Relaxed structures: In0.375Ga0.625As0.875Sb0.125/AlAs0.125Sb0.875 on InP(001)

Each layer is strained to the substrate's lattice, and an alloy is one quasirandom cell.

A superlattice of the two layers (Al24As26Ga15In9Sb22), relaxed in r2SCAN:
96
Lattice="8.3226 0 0 0 8.3226 0 0 0 36.4959" pbc="T T T"
Ga 4.124 4.077 0.694
In 4.146 0.091 0.756
In 0.041 4.141 0.802
In 0.014 0.017 0.86
As 6.115 4.125 2.185
As 2.215 4.124 2.285
As 2.11 0.029 2.42
As 6.212 0.026 2.358
Ga 6.183 6.196 3.59
Ga 6.203 2.122 3.674
Ga 2.142 6.205 3.676
Ga 2.126 2.115 3.766
As 8.286 6.137 4.92
As 8.284 2.189 5.034
As 4.205 6.23 5.075
As 4.21 2.083 5.159
Ga 8.222 4.209 6.447
Ga 4.252 4.194 6.493
Ga 4.256 8.279 6.496
In 8.24 8.283 6.468
Sb 2.066 4.235 7.942
As 6.244 4.253 7.934
Sb 2.182 8.243 8.074
As 6.146 8.223 8.051
In 6.202 2.115 9.489
Ga 6.206 6.197 9.482
In 2.116 2.129 9.708
Ga 2.112 6.186 9.66
As 8.279 6.225 10.897
As 4.204 6.118 11.024
As 8.258 2.081 11.098
As 4.226 2.202 11.225
Ga 4.205 4.212 12.636
In 8.284 4.21 12.591
In 4.189 8.27 12.573
In 8.293 8.259 12.565
As 2.163 4.197 14.054
As 2.077 8.297 14.117
As 6.165 4.198 14.162
As 6.244 8.292 14.184
Ga 2.098 2.097 15.42
Ga 6.229 2.071 15.498
Ga 2.089 6.234 15.487
Ga 6.237 6.256 15.572
As 0.034 2.079 16.834
As 4.13 2.063 16.86
As 0.033 6.248 16.919
As 4.129 6.266 16.909
Al 0.016 4.131 18.222
Al 4.146 4.154 18.195
Al 0.107 0.037 18.288
Al 4.062 0.014 18.284
As 2.096 0.041 19.793
Sb 6.235 0.035 19.786
Sb 2.097 4.137 19.821
Sb 6.226 4.126 19.795
Al 2.087 6.358 21.247
Al 6.244 6.245 21.337
Al 2.173 1.983 21.361
Al 6.135 2.074 21.451
Sb 0.016 2.066 22.909
As 4.133 2.061 22.907
Sb 0.028 6.259 22.898
Sb 4.14 6.256 22.9
Al 4.159 0.098 24.418
Al 4.145 4.058 24.399
Al -0.001 0 24.519
Al 0.015 4.163 24.497
Sb 2.106 0.013 26.073
Sb 6.215 0.015 26.07
Sb 2.105 4.148 26.078
Sb 6.219 4.149 26.074
Al 2.08 2.078 27.691
Al 6.247 2.064 27.706
Al 2.094 6.245 27.673
Al 6.23 6.261 27.688
Sb 0.015 2.047 29.311
Sb 4.152 2.057 29.297
Sb 0.013 6.278 29.312
Sb 4.15 6.274 29.3
Al 4.165 4.166 30.848
Al 0 4.149 30.874
Al 0.103 0.018 31.006
Al 4.067 0.005 30.954
As 2.121 0.035 32.48
Sb 6.212 0.026 32.497
Sb 2.099 4.148 32.456
Sb 6.227 4.134 32.469
Al 2.107 6.345 33.922
Al 2.202 2.005 34.023
Al 6.229 6.23 34.046
Al 6.105 2.092 34.143
Sb 0.026 2.054 35.509
Sb 0.044 6.268 35.54
As 4.118 2.148 35.602
Sb 4.127 6.181 35.609
